Relaxed structures from a DFT study of interstitial H near the interface of amorphous SiO2 on amorphous InGaZnO4

They can include metastable forms and reference structures, such as a clean host or a free molecule. Learned potentials proposed many of the starting structures, and made any amorphous part.

A periodic cell (Ga20HIn20O150Si35Zn20, charge +1), relaxed in r2SCAN:
246
Lattice="11 0 0 0 11 0 0 0 26.3236" pbc="T T T"
O 7.625 9.987 0.143
Si 9.314 10.002 0.099
O 4.681 10.422 0.11
H 1.087 10.851 0.141
O 9.895 0.459 0.351
O 6.789 1.892 0.389
O 1.51 7.537 0.498
Zn 8.937 2.062 0.59
O 4.686 3.727 0.571
Zn 0.452 5.781 0.587
O 1.952 10.668 0.564
Ga 6.293 0.179 0.73
O 2.24 2.508 0.72
In 5.38 5.79 0.893
O 9.546 5.994 1.016
O 6.632 7.458 1.143
O 9.939 8.977 1.218
Zn 2.997 3.918 1.999
In 8.592 7.484 1.983
Ga 0.818 8.587 2.016
O 9.036 3.171 2.158
O 1.051 4.736 2.2
In 1.934 1.101 2.278
O 6.097 10.77 2.481
O 4.302 5.397 2.658
Zn 4.694 9.356 2.731
O 2.651 8.44 2.808
Ga 10.652 3.631 2.857
O 0.758 10.261 3.046
O 5.996 2.834 3.156
O 10.873 7.41 3.154
O 3.515 10.916 3.202
O 0.402 2.023 3.311
Zn 7.854 2.466 3.483
O 3.131 2.554 3.464
Zn 3.629 6.978 3.715
O 8.135 8.527 3.719
Ga 5.568 4.51 3.775
O 7.034 5.629 3.899
Zn 7.398 10.276 3.92
In 5.032 1.193 3.995
Zn 0.754 5.868 4.012
Ga 2.253 9.85 4.114
O 5.112 8.171 4.231
O 8.553 0.81 4.268
O 10.323 4.505 4.508
In 10.647 0.608 4.662
O 2.42 6.129 4.931
Zn 6.801 7.381 4.916
In 9.91 8.177 4.867
Ga 2.588 2.232 5.222
O 6.072 10.829 5.247
O 1.798 0.558 5.327
O 4.783 4.592 5.439
In 8.373 4.93 5.425
O 7.291 3.126 5.559
O 2.685 9.009 5.667
O 10.706 9.818 5.745
O 4.301 1.911 5.908
O 8.568 6.943 5.9
Zn 4.979 9.278 5.977
O 0.197 6.967 6.098
O 10.151 1.845 6.324
O 1.871 3.588 6.268
Ga 3.182 4.997 6.295
In 7.974 1.265 6.403
Zn 10.878 3.648 6.36
Ga 1.901 7.536 6.501
Ga 5.633 3.486 6.726
O 6.198 7.924 6.932
In 2 10.482 7.225
O 9.464 4.754 7.296
O 8.23 10.416 7.288
O 3.048 6.417 7.433
Ga 10.027 6.598 7.536
O 6.153 1.801 7.617
O 6.619 4.892 7.625
Zn 10.084 9.794 7.63
O 4.229 10.134 7.587
Ga 4.516 0.95 7.669
O 4.014 3.913 7.894
Ga 7.531 8.809 7.856
O 2.74 1.287 8.113
O 1.56 8.609 8.136
O 9.233 8.108 8.283
Zn 10.384 1.649 8.38
Zn 5.663 6.594 8.365
O 8.504 2.204 8.452
Ga 2.407 3.04 8.462
O 0.338 10.984 8.455
Ga 7.968 4.018 8.611
O 0.567 3.244 8.751
O 0.389 6.128 8.78
Ga 6.793 1.476 9.438
In 2.293 6.974 9.394
O 4.358 7.634 9.491
O 6.862 9.152 9.552
O 5.009 0.724 9.688
Ga 10.785 4.66 9.682
In 4.764 9.613 9.757
O 6.626 3.309 9.92
Zn 4.842 4.115 9.851
O 8.949 4.913 9.918
Zn 0.935 9.671 9.998
O 3.137 3.031 10.243
O 6.281 6.111 10.405
O 3.486 5.558 10.57
O 2.843 10.132 10.74
O 10.312 10.365 10.837
O 7.666 0.706 10.855
In 8.369 9.635 10.903
In 3.154 1.134 11.014
O 1.386 8.013 11.072
Ga 7.927 5.856 11.209
O 0.542 4.979 11.335
Ga 4.779 6.737 11.316
O 9.774 2.541 11.408
Zn 2.372 4.273 11.534
O 8.96 7.316 11.646
Ga 10.582 0.92 11.829
In 7.743 2.664 11.83
O 1.28 1.625 11.973
O 4.77 8.517 12.027
O 5.706 2.51 12.342
In 0.143 6.921 12.346
Zn 10.568 3.854 12.624
O 7.604 4.657 12.574
In 2.702 8.942 12.733
O 7.578 9.488 12.82
O 3.607 1.119 13.084
O 4.575 5.738 13.069
O 9.925 0.072 13.399
O 2.192 6.88 13.381
Si 5.117 1.549 13.546
O 2.464 4.182 13.461
Zn 8.511 7.903 13.546
Ga 5.761 9.21 13.525
O 10.226 5.522 13.641
O 5.939 0.145 13.666
Zn 7.916 0.213 13.731
O 10.404 8.408 13.678
O 1.368 10.177 13.743
In 5.964 4.242 13.902
Si 3.123 5.64 13.895
In 1.902 2.055 14.006
O 8.218 2.116 14.005
O 10.855 2.7 14.145
Si 10.834 9.902 14.133
O 6.645 7.765 14.391
O 4.084 9.228 14.504
O 5.116 2.554 14.785
Si 9.462 2.565 14.978
Si 9.756 5.475 15.19
O 8.654 6.671 15.414
O 9.084 4.046 15.531
O 6.358 5.319 15.543
O 3.429 5.663 15.483
Si 7 6.753 15.626
O 10.366 10.043 15.694
O 2.103 2.054 15.985
O 0.04 5.705 16.128
Si 4.054 9.706 16.074
O 9.716 1.562 16.215
O 5.388 10.594 16.287
O 2.747 10.548 16.481
O 7.899 10.77 16.476
Si 9.505 0.018 16.651
Si 3.597 5.134 17.013
O 6.642 7.439 17.042
Si 2.478 1.024 17.139
O 4.401 3.757 17.065
O 4.198 8.47 17.092
Si 6.516 0.194 17.252
O 6.323 1.796 17.391
O 2.097 4.971 17.629
Si 0.582 5.533 17.628
Si 4.974 2.542 17.933
Si 5.249 7.523 17.872
O 3.8 1.43 18.005
O 4.456 6.128 17.972
O 1.284 0.936 18.227
O 9.937 10.77 18.178
O 0.56 7.02 18.282
O 10.595 4.567 18.486
O 6.473 10.558 18.746
Si 10.93 0.719 19.044
O 10.09 2.083 19.28
O 5.716 8.102 19.324
O 5.372 3.106 19.411
O 2.589 8.152 19.599
Si 1.152 7.409 19.718
Si 10.356 3.592 19.75
Si 5.859 9.624 19.906
O 4.335 10.003 20.337
O 3.142 4.024 20.439
O 0.27 0.049 20.469
O 0.159 8.41 20.514
O 1.367 6.056 20.568
O 0.669 3.541 20.683
Si 4.725 3.867 20.66
O 9.127 4.116 20.698
O 5.282 5.382 20.864
Si 3.324 8.862 20.862
Si 1.793 4.598 21.083
Si 0.6 9.742 21.338
O 6.705 9.756 21.278
O 4.061 7.694 21.734
O 2.172 9.6 21.729
O 4.994 3.032 22.022
Si 5.029 6.442 22.054
Si 8.842 3.935 22.276
O 6.497 6.986 22.424
O 7.578 2.978 22.538
O 1.938 4.74 22.687
O 10.809 9.842 22.731
O 8.936 7.994 22.821
Si 6.713 10.342 22.804
O 6.061 0.821 22.877
Si 6.124 2.42 22.988
O 10.184 3.413 23.012
O 8.528 5.366 23.04
Si 7.875 6.854 23.207
O 8.289 10.531 23.182
O 4.39 5.622 23.332
Si 9.434 9.427 23.42
Si 2.929 5.143 23.877
O 5.98 9.389 23.878
O 5.796 2.878 24.515
Si 10.602 3.447 24.577
O 2.351 6.438 24.684
O 0.794 2.385 24.836
O 2.992 3.816 24.825
O 7.609 6.921 24.822
O 3.058 1.028 24.991
O 9.713 9.311 25.009
O 2.832 9.153 25.06
O 10.92 4.948 25.163
Si 2.311 2.459 25.415
O 9.193 3.146 25.357
In 8.726 5.251 25.631
In 6.24 8.412 25.62
Si 2.737 7.632 25.706
Si 3.221 10.586 25.729
Si 5.993 3.206 26.084
O 4.283 7.331 26.205
O 6.893 4.566 26.294

A periodic cell (Ga20HIn20O150Si35Zn20, charge +1), relaxed in r2SCAN:
246
Lattice="11 0 0 0 11 0 0 0 26.3236" pbc="T T T"
O 4.803 10.325 0.029
Si 9.354 10.061 0.12
O 7.661 9.949 0.191
O 6.799 1.865 0.372
Zn 0.349 5.92 0.438
O 9.815 0.529 0.466
O 4.74 3.668 0.466
O 1.525 7.511 0.478
Zn 8.888 2.128 0.62
Ga 6.329 0.143 0.747
O 2.214 2.618 0.79
In 5.418 5.798 0.832
O 2.157 10.516 0.815
O 9.47 6.079 0.904
O 6.585 7.502 1.134
O 10.006 9.007 1.206
H 1.296 3.863 1.47
O 0.744 4.563 1.903
In 8.562 7.576 1.883
Zn 3.694 3.466 2.034
Ga 0.881 8.637 1.953
In 1.82 0.997 2.212
O 8.851 3.213 2.217
O 6.073 10.779 2.508
O 4.414 5.343 2.627
Zn 4.652 9.33 2.727
O 2.683 8.4 2.822
Ga 10.48 3.572 2.907
O 10.937 7.382 3.114
O 5.841 2.823 3.158
O 0.722 10.196 3.151
O 0.302 1.975 3.252
O 3.518 10.868 3.323
O 3.035 2.436 3.477
Zn 7.728 2.42 3.522
Zn 3.648 6.916 3.68
O 8.137 8.518 3.685
Ga 5.631 4.538 3.841
Zn 7.388 10.255 3.911
O 7.083 5.63 3.954
In 5.014 1.115 4.075
Ga 2.253 9.793 4.136
Zn 0.674 5.923 4.207
O 8.52 0.796 4.284
O 5.117 8.142 4.255
O 10.331 4.495 4.529
In 10.625 0.593 4.679
In 9.933 8.195 4.785
O 2.443 6.05 4.885
Zn 6.831 7.394 4.924
Ga 2.561 2.187 5.252
O 6.12 10.798 5.312
O 1.735 0.55 5.392
O 7.258 3.107 5.525
O 4.783 4.576 5.466
In 8.366 4.915 5.482
O 2.672 8.995 5.706
O 10.585 9.82 5.786
O 4.273 1.882 5.943
O 8.629 6.951 5.889
Zn 4.977 9.24 5.997
O 0.224 6.973 6.066
O 10.114 1.837 6.336
O 1.869 3.563 6.295
Ga 3.17 4.982 6.289
In 7.944 1.232 6.405
Zn 10.881 3.615 6.428
Ga 1.899 7.551 6.559
Ga 5.615 3.474 6.758
O 6.225 7.908 6.953
O 9.476 4.756 7.311
In 1.993 10.484 7.262
O 3.027 6.394 7.435
Ga 10.008 6.622 7.498
O 8.177 10.477 7.476
O 6.144 1.802 7.623
O 6.643 4.881 7.612
O 4.224 10.113 7.601
Ga 4.516 0.926 7.71
Zn 10.044 9.81 7.671
O 4.015 3.908 7.913
Ga 7.518 8.814 7.912
O 2.741 1.272 8.171
O 1.552 8.608 8.166
O 9.224 8.107 8.297
Zn 10.358 1.636 8.404
Zn 5.68 6.583 8.388
O 8.494 2.21 8.464
Ga 2.402 3.036 8.466
O 0.326 10.982 8.484
Ga 7.95 4.007 8.645
O 0.554 3.248 8.737
O 0.377 6.142 8.748
Ga 6.812 1.451 9.432
In 2.282 6.954 9.413
O 4.346 7.611 9.491
O 6.842 9.073 9.619
O 5.02 0.699 9.692
Ga 10.771 4.68 9.655
In 4.759 9.588 9.787
O 6.615 3.287 9.928
Zn 4.832 4.092 9.885
O 8.939 4.917 9.927
Zn 0.913 9.655 10.016
O 3.122 3.023 10.253
O 6.262 6.072 10.411
O 3.465 5.544 10.583
O 2.831 10.113 10.745
O 7.657 0.68 10.862
In 8.351 9.617 10.945
O 10.294 10.34 10.861
In 3.123 1.118 10.998
O 1.371 8 11.079
Ga 7.912 5.84 11.226
O 0.523 4.977 11.316
Ga 4.765 6.717 11.322
O 9.747 2.518 11.407
Zn 2.343 4.258 11.538
O 8.937 7.305 11.664
Ga 10.556 0.902 11.843
In 7.721 2.628 11.849
O 1.254 1.613 11.963
O 4.761 8.501 12.022
O 5.679 2.501 12.337
In 0.129 6.912 12.352
Zn 10.545 3.843 12.601
O 7.591 4.631 12.581
In 2.688 8.931 12.737
O 7.577 9.477 12.872
O 3.58 1.101 13.067
O 4.562 5.717 13.065
O 9.905 0.062 13.419
O 2.181 6.866 13.377
Si 5.088 1.529 13.533
O 2.444 4.169 13.462
Ga 5.748 9.19 13.527
O 5.914 0.13 13.646
O 10.218 5.505 13.633
Zn 8.502 7.881 13.569
O 10.399 8.397 13.689
O 1.356 10.175 13.737
Zn 7.892 0.191 13.822
In 5.943 4.216 13.902
Si 3.109 5.625 13.89
In 1.881 2.036 13.999
O 8.197 2.105 14.022
O 10.837 2.694 14.127
Si 10.826 9.893 14.14
O 6.602 7.717 14.373
O 4.062 9.207 14.494
O 5.085 2.527 14.777
Si 9.454 2.562 14.976
Si 9.748 5.468 15.183
O 8.635 6.659 15.389
O 9.084 4.041 15.536
O 6.356 5.277 15.547
O 3.425 5.654 15.474
Si 6.978 6.721 15.612
O 10.376 10.035 15.708
O 2.075 2.026 15.977
O 0.028 5.72 16.118
Si 4.037 9.685 16.065
O 9.722 1.561 16.212
O 5.376 10.572 16.252
O 7.893 10.778 16.401
O 2.732 10.525 16.48
Si 9.499 0.019 16.64
O 4.382 3.733 17.043
Si 3.586 5.114 17.001
O 6.632 7.414 17.025
Si 2.453 1.002 17.135
O 4.193 8.45 17.081
Si 6.509 0.177 17.207
O 6.304 1.773 17.36
O 2.084 4.951 17.606
Si 0.579 5.536 17.615
Si 4.958 2.52 17.911
Si 5.241 7.499 17.859
O 3.78 1.411 17.994
O 4.446 6.104 17.959
O 1.254 0.911 18.218
O 9.886 10.782 18.18
O 0.585 7.021 18.27
O 10.587 4.576 18.471
O 6.495 10.517 18.687
Si 10.897 0.721 19.044
O 10.073 2.097 19.276
O 5.721 8.074 19.305
O 5.373 3.093 19.38
O 2.619 8.153 19.581
Si 10.347 3.608 19.74
Si 1.184 7.405 19.705
Si 5.893 9.599 19.868
O 4.381 9.996 20.322
O 3.121 3.971 20.386
O 0.231 0.045 20.465
O 1.404 6.048 20.548
O 0.189 8.403 20.5
Si 4.705 3.851 20.621
O 0.653 3.545 20.677
O 9.133 4.166 20.689
O 5.224 5.377 20.826
Si 3.348 8.873 20.844
Si 1.802 4.581 21.06
O 6.782 9.739 21.207
Si 0.614 9.742 21.323
O 4.056 7.698 21.732
O 2.195 9.637 21.682
O 4.981 3.025 21.986
Si 5.018 6.434 22.028
Si 8.841 3.964 22.262
O 6.508 6.963 22.331
O 7.573 3.004 22.472
O 1.972 4.709 22.66
O 10.848 9.809 22.728
Si 6.772 10.34 22.728
O 6.091 0.807 22.763
Si 6.137 2.4 22.91
O 8.93 8.016 22.86
O 10.163 3.401 23.005
O 8.518 5.388 23.058
O 8.341 10.575 23.113
Si 7.838 6.889 23.195
O 4.404 5.616 23.322
Si 9.459 9.458 23.421
O 6.07 9.361 23.787
Si 2.939 5.13 23.865
O 5.84 2.826 24.451
Si 10.595 3.461 24.568
O 2.341 6.44 24.638
O 2.993 3.812 24.83
O 7.508 6.942 24.795
O 0.793 2.423 24.879
O 9.731 9.406 25.01
O 10.884 4.997 25.067
O 2.847 9.157 25.088
O 3.066 1.028 25.178
O 9.195 3.173 25.37
Si 2.308 2.467 25.471
In 8.697 5.286 25.522
In 6.158 8.488 25.601
Si 2.738 7.628 25.67
Si 3.197 10.546 25.904
Si 6.059 3.161 26.001
O 6.901 4.55 26.231
O 4.281 7.286 26.157

A periodic cell (Ga20HIn20O150Si35Zn20, charge -1), relaxed in r2SCAN:
246
Lattice="11 0 0 0 11 0 0 0 26.3236" pbc="T T T"
O 4.825 10.345 0.017
Si 9.337 10.072 0.125
O 7.65 9.969 0.197
O 9.815 0.536 0.449
O 6.829 1.891 0.394
O 4.736 3.683 0.546
O 1.52 7.646 0.45
Zn 8.914 2.148 0.617
Zn 0.729 5.683 0.597
Ga 6.324 0.179 0.735
O 2.111 2.548 0.697
H 2.509 5.3 0.667
In 5.322 5.763 0.842
O 2.215 10.547 0.816
O 9.716 6.032 1.008
O 6.677 7.389 1.131
O 9.984 9.027 1.205
Zn 2.851 4.074 1.84
In 8.664 7.503 1.913
Ga 0.88 8.708 1.915
In 1.905 1.083 2.194
O 9.001 3.207 2.221
O 0.917 4.718 2.417
O 6.045 10.795 2.494
O 4.377 5.457 2.694
Zn 4.584 9.407 2.693
O 2.705 8.472 2.83
Ga 10.594 3.6 2.988
O 10.949 7.501 3.148
O 0.729 10.262 3.118
O 6.003 2.851 3.188
O 0.429 2.014 3.391
O 3.114 2.607 3.398
O 3.499 10.956 3.36
Zn 7.837 2.453 3.509
Zn 3.657 6.995 3.71
O 8.145 8.517 3.685
Ga 5.557 4.528 3.781
Zn 7.373 10.262 3.866
In 5.014 1.231 4.003
O 7.03 5.627 3.989
Zn 0.744 5.904 3.99
Ga 2.228 9.852 4.139
O 8.542 0.789 4.253
O 5.122 8.25 4.26
O 10.255 4.498 4.635
In 10.628 0.587 4.673
In 9.929 8.181 4.828
Zn 6.806 7.408 4.868
O 2.417 6.175 4.956
Ga 2.52 2.242 5.114
O 6.146 10.905 5.289
O 1.737 0.582 5.404
O 4.759 4.586 5.455
In 8.331 4.943 5.496
O 7.257 3.12 5.62
O 2.622 9.025 5.706
O 10.594 9.828 5.806
O 4.224 1.909 5.911
O 8.58 6.983 5.944
Zn 5.01 9.321 5.958
O 0.185 6.986 6.127
O 10.075 1.824 6.346
O 1.853 3.562 6.288
Ga 3.147 4.986 6.273
In 7.887 1.203 6.366
Zn 10.832 3.624 6.38
Ga 1.901 7.52 6.499
Ga 5.606 3.481 6.727
O 6.18 7.928 6.947
In 1.952 10.487 7.237
O 9.42 4.769 7.378
O 3.016 6.381 7.457
Ga 9.984 6.633 7.528
O 8.149 10.466 7.471
Ga 4.469 0.958 7.631
O 6.1 1.803 7.633
O 4.228 10.136 7.569
O 6.579 4.896 7.658
Zn 10.016 9.818 7.668
O 3.993 3.892 7.907
Ga 7.501 8.79 7.886
O 2.722 1.246 8.217
O 1.568 8.613 8.183
Zn 5.62 6.581 8.34
Zn 10.322 1.639 8.365
Ga 2.369 3.025 8.417
O 9.203 8.121 8.353
O 8.454 2.2 8.484
O 0.299 10.986 8.492
Ga 7.936 4.013 8.627
O 0.53 3.239 8.735
O 0.339 6.157 8.805
Ga 6.784 1.449 9.422
In 2.269 6.95 9.398
O 4.339 7.61 9.496
O 6.814 9.074 9.595
O 5.004 0.694 9.712
Ga 10.748 4.66 9.654
In 4.734 9.597 9.712
Zn 4.804 4.087 9.826
O 6.588 3.286 9.937
O 8.919 4.848 9.983
Zn 0.916 9.627 9.975
O 3.091 3.027 10.234
O 6.272 6.091 10.432
O 3.464 5.547 10.585
O 2.825 10.096 10.741
O 7.652 0.679 10.863
In 3.129 1.11 10.944
In 8.345 9.606 10.874
O 10.3 10.291 10.87
O 1.374 7.986 11.094
Ga 7.907 5.831 11.235
O 0.519 4.95 11.32
Ga 4.766 6.718 11.31
O 9.761 2.486 11.424
Zn 2.347 4.254 11.526
O 8.957 7.279 11.667
Ga 10.567 0.865 11.822
In 7.731 2.659 11.798
O 1.263 1.569 11.96
O 4.746 8.479 12.045
In 0.125 6.887 12.34
O 5.709 2.495 12.359
Zn 10.566 3.811 12.605
O 7.597 4.63 12.604
In 2.686 8.919 12.714
O 7.566 9.459 12.809
O 3.597 1.091 13.036
O 4.562 5.702 13.075
O 9.921 0.04 13.416
O 2.179 6.851 13.392
Si 5.097 1.515 13.531
O 2.446 4.152 13.459
Zn 8.507 7.889 13.542
Ga 5.75 9.18 13.514
O 10.232 5.477 13.64
O 5.924 0.115 13.655
Zn 7.903 0.201 13.671
O 10.401 8.373 13.7
O 1.366 10.145 13.763
In 5.94 4.198 13.896
Si 3.11 5.609 13.891
In 1.899 2.008 13.976
O 8.212 2.088 14.006
O 10.856 2.671 14.142
Si 10.83 9.87 14.146
O 6.643 7.737 14.39
O 4.079 9.203 14.508
O 5.074 2.508 14.782
Si 9.462 2.532 14.969
Si 9.759 5.437 15.184
O 8.653 6.63 15.405
O 9.09 4.011 15.537
O 6.352 5.281 15.535
O 3.424 5.634 15.48
Si 7 6.712 15.612
O 10.37 10.012 15.712
O 2.11 2.007 15.958
O 0.041 5.68 16.122
Si 4.061 9.681 16.073
O 9.722 1.536 16.213
O 5.386 10.582 16.278
O 2.75 10.51 16.498
O 7.901 10.75 16.478
Si 9.505 10.996 16.655
Si 3.6 5.109 17.008
O 6.656 7.396 17.033
Si 2.478 0.997 17.129
O 4.402 3.731 17.059
O 4.222 8.447 17.09
Si 6.517 0.176 17.243
O 6.32 1.777 17.39
O 2.101 4.946 17.623
Si 0.589 5.515 17.622
Si 4.971 2.522 17.936
Si 5.268 7.492 17.868
O 3.795 1.412 18
O 4.464 6.102 17.963
O 1.278 0.92 18.209
O 9.932 10.758 18.186
O 0.58 7.01 18.258
O 10.606 4.551 18.478
O 6.476 10.53 18.728
Si 10.933 0.707 19.047
O 10.1 2.074 19.278
O 5.749 8.069 19.312
O 5.367 3.092 19.408
O 2.619 8.107 19.589
Si 1.167 7.393 19.701
Si 10.371 3.584 19.755
Si 5.886 9.592 19.898
O 4.361 9.96 20.321
O 3.155 4.042 20.429
O 0.291 0.039 20.465
O 1.343 6.034 20.542
O 0.18 8.412 20.478
O 0.694 3.521 20.671
Si 4.734 3.856 20.669
O 9.144 4.125 20.679
O 5.318 5.359 20.872
Si 3.353 8.819 20.856
Si 1.801 4.595 21.089
O 6.753 9.738 21.243
Si 0.627 9.726 21.332
O 4.085 7.655 21.725
O 2.201 9.577 21.698
O 4.983 2.998 22.014
Si 5.056 6.407 22.081
Si 8.845 3.965 22.265
O 6.514 6.967 22.445
O 7.564 3.017 22.484
O 1.944 4.76 22.678
O 10.861 9.809 22.727
O 6.103 0.809 22.814
O 8.94 8.034 22.843
Si 6.79 10.344 22.77
Si 6.142 2.407 22.97
O 10.173 3.408 22.988
O 8.563 5.405 22.996
O 8.372 10.6 23.073
Si 7.896 6.876 23.241
O 4.403 5.574 23.33
Si 9.464 9.468 23.421
O 6.146 9.354 23.845
Si 2.926 5.136 23.898
O 5.848 2.84 24.499
Si 10.619 3.438 24.555
O 2.381 6.492 24.619
O 0.803 2.357 24.743
O 2.993 3.772 24.781
O 7.653 6.927 24.847
O 2.881 9.186 25.049
O 9.713 9.425 25.006
O 3.085 1.009 25.103
O 10.968 4.926 25.139
O 9.207 3.162 25.345
Si 2.288 2.426 25.413
In 8.806 5.279 25.692
Si 2.752 7.673 25.681
In 6.224 8.447 25.661
Si 3.224 10.562 25.882
Si 6.045 3.2 26.066
O 4.317 7.351 26.159
O 6.934 4.569 26.259

A periodic cell (Ga20HIn20O150Si35Zn20, charge -1), relaxed in r2SCAN:
246
Lattice="11 0 0 0 11 0 0 0 26.3236" pbc="T T T"
Si 9.3 10.124 0.131
O 4.758 10.306 0.061
O 7.613 9.999 0.179
O 6.677 1.922 0.423
O 9.73 0.579 0.527
O 4.66 3.836 0.548
O 1.553 7.491 0.504
Zn 0.509 5.726 0.592
Ga 6.283 0.202 0.746
Zn 9.141 2.333 0.748
O 2.305 2.465 0.702
O 2.099 10.444 0.793
H 10.853 3.133 1.028
In 5.451 5.827 0.956
O 9.598 6.016 1
O 6.695 7.487 1.157
O 9.996 9.044 1.156
In 8.683 7.558 1.922
Ga 0.912 8.722 1.888
Zn 3.037 3.907 1.962
In 1.868 1.029 2.181
O 1.232 4.836 2.221
O 8.876 3.331 2.399
O 6.039 10.78 2.501
Ga 10.725 3.576 2.633
O 4.339 5.435 2.695
Zn 4.597 9.383 2.69
O 2.695 8.458 2.833
O 10.944 7.491 3.082
O 0.715 10.253 3.125
O 5.946 2.828 3.203
O 3.478 10.93 3.309
O 0.5 2.054 3.417
O 3.148 2.547 3.433
Zn 7.782 2.408 3.557
Zn 3.66 6.994 3.738
O 8.16 8.534 3.691
Ga 5.554 4.508 3.797
O 7.008 5.637 3.9
Zn 0.833 5.901 3.866
Zn 7.355 10.252 3.887
In 4.983 1.196 4.018
Ga 2.223 9.849 4.148
O 5.136 8.224 4.248
O 8.53 0.764 4.289
O 10.438 4.525 4.415
In 10.627 0.61 4.649
In 9.963 8.178 4.797
Zn 6.828 7.382 4.881
O 2.427 6.161 4.963
Ga 2.504 2.222 5.131
In 8.487 4.902 5.22
O 6.119 10.884 5.296
O 1.745 0.55 5.402
O 4.771 4.597 5.465
O 7.296 3.167 5.613
O 2.653 9.014 5.702
O 8.61 6.908 5.835
O 10.578 9.842 5.773
O 4.208 1.892 5.919
Zn 5.002 9.302 5.956
O 0.197 7.011 6.108
Zn 10.871 3.652 6.211
O 10.109 1.864 6.306
O 1.861 3.558 6.289
Ga 3.157 4.978 6.292
In 7.919 1.231 6.378
Ga 1.909 7.515 6.495
Ga 5.648 3.522 6.735
O 6.205 7.929 6.925
O 9.44 4.738 7.243
In 1.983 10.487 7.246
O 3.04 6.394 7.454
Ga 9.975 6.591 7.465
O 8.155 10.492 7.495
Ga 4.49 0.968 7.625
O 6.119 1.829 7.611
Zn 10.028 9.811 7.64
O 4.24 10.142 7.573
O 6.553 4.911 7.709
O 3.994 3.901 7.903
Ga 7.504 8.809 7.876
O 2.744 1.248 8.245
O 1.577 8.619 8.178
Zn 10.374 1.675 8.314
Zn 5.616 6.597 8.333
O 9.2 8.097 8.265
O 8.486 2.206 8.446
Ga 2.392 3.03 8.444
Ga 7.98 4.026 8.548
O 0.304 10.99 8.459
O 0.568 3.226 8.793
O 0.347 6.146 8.757
Ga 6.82 1.458 9.402
In 2.268 6.956 9.389
O 4.348 7.625 9.49
Ga 10.774 4.669 9.646
O 6.83 9.058 9.593
O 5.043 0.7 9.695
In 4.751 9.608 9.712
Zn 4.858 4.116 9.814
O 6.636 3.285 9.923
O 8.936 4.892 9.904
Zn 0.927 9.642 9.958
O 3.148 3.046 10.248
O 6.254 6.072 10.435
O 3.455 5.571 10.58
O 2.838 10.111 10.734
O 10.312 10.307 10.847
O 7.679 0.688 10.853
In 3.15 1.123 10.931
In 8.359 9.616 10.863
O 1.375 8.002 11.082
Ga 7.914 5.834 11.191
O 0.524 4.973 11.317
Ga 4.761 6.732 11.306
O 9.77 2.517 11.408
Zn 2.357 4.266 11.518
O 8.957 7.285 11.643
Ga 10.572 0.89 11.789
In 7.738 2.675 11.776
O 1.272 1.584 11.939
O 4.748 8.492 12.041
In 0.129 6.903 12.331
O 5.719 2.511 12.35
Zn 10.567 3.835 12.602
O 7.62 4.647 12.581
In 2.686 8.935 12.703
O 7.563 9.466 12.79
O 3.604 1.109 13.029
O 4.561 5.715 13.074
O 9.923 0.061 13.383
O 2.179 6.868 13.386
Si 5.104 1.534 13.524
O 2.441 4.169 13.453
Zn 8.499 7.891 13.519
Ga 5.75 9.197 13.508
O 5.927 0.131 13.645
Zn 7.905 0.22 13.619
O 10.238 5.498 13.641
O 10.39 8.392 13.675
O 1.361 10.158 13.753
In 5.955 4.216 13.876
Si 3.107 5.623 13.886
In 1.897 2.022 13.956
O 8.21 2.1 13.987
O 10.854 2.684 14.134
Si 10.821 9.889 14.121
O 6.646 7.761 14.39
O 4.075 9.22 14.502
O 5.086 2.53 14.773
Si 9.455 2.542 14.954
Si 9.752 5.448 15.18
O 8.65 6.643 15.405
O 9.078 4.021 15.52
O 6.347 5.301 15.52
O 3.409 5.652 15.479
Si 6.997 6.73 15.609
O 10.349 10.027 15.684
O 2.116 2.025 15.938
O 0.028 5.676 16.131
Si 4.052 9.699 16.065
O 9.705 1.547 16.201
O 5.374 10.605 16.269
O 2.739 10.525 16.493
O 7.89 10.754 16.496
Si 9.494 0.006 16.641
Si 3.589 5.127 17.004
O 6.648 7.407 17.033
Si 2.473 1.018 17.113
O 4.397 3.752 17.056
O 4.216 8.469 17.088
Si 6.502 0.194 17.241
O 6.316 1.796 17.381
O 2.093 4.957 17.628
Si 0.573 5.506 17.629
Si 4.965 2.537 17.925
Si 5.258 7.51 17.864
O 3.789 1.427 17.988
O 4.451 6.122 17.96
O 1.268 0.964 18.191
O 9.943 10.76 18.166
O 0.543 6.995 18.278
O 10.6 4.53 18.487
O 6.433 10.557 18.73
Si 10.933 0.712 19.032
O 10.08 2.063 19.296
O 5.733 8.09 19.312
O 5.359 3.095 19.403
O 2.583 8.09 19.6
Si 1.131 7.378 19.719
Si 10.361 3.572 19.768
Si 5.844 9.616 19.896
O 4.31 9.959 20.313
O 0.314 0.028 20.436
O 3.145 4.051 20.42
O 0.146 8.401 20.494
O 1.308 6.024 20.57
O 0.687 3.502 20.68
Si 4.724 3.862 20.659
O 9.141 4.124 20.7
O 5.31 5.365 20.856
Si 3.322 8.807 20.86
Si 1.79 4.583 21.094
Si 0.606 9.724 21.328
O 6.692 9.788 21.25
O 4.065 7.648 21.729
O 2.172 9.55 21.718
O 4.971 3.015 22.012
Si 5.047 6.406 22.068
Si 8.841 3.975 22.288
O 6.503 6.978 22.423
O 7.547 3.046 22.516
O 1.952 4.735 22.684
O 10.821 9.848 22.709
Si 6.742 10.38 22.781
O 6.068 0.849 22.879
O 8.915 8.063 22.872
Si 6.116 2.45 23.003
O 10.174 3.419 23.007
O 8.559 5.427 23.012
O 8.328 10.629 23.059
Si 7.872 6.897 23.241
O 4.407 5.559 23.319
Si 9.431 9.515 23.419
O 6.103 9.371 23.844
Si 2.961 5.048 23.896
O 5.792 2.931 24.513
Si 10.579 3.436 24.589
O 3.008 3.664 24.747
O 2.416 6.323 24.747
O 0.762 2.357 24.826
O 7.594 6.935 24.844
O 9.696 9.518 24.999
O 2.993 0.888 25.065
O 10.917 4.942 25.144
O 2.853 9.072 25.069
O 9.128 3.16 25.31
Si 2.285 2.345 25.409
In 8.734 5.268 25.646
Si 2.775 7.571 25.725
In 6.199 8.483 25.667
Si 3.16 10.469 25.887
Si 5.967 3.24 26.1
O 4.329 7.304 26.222
O 6.908 4.574 26.318
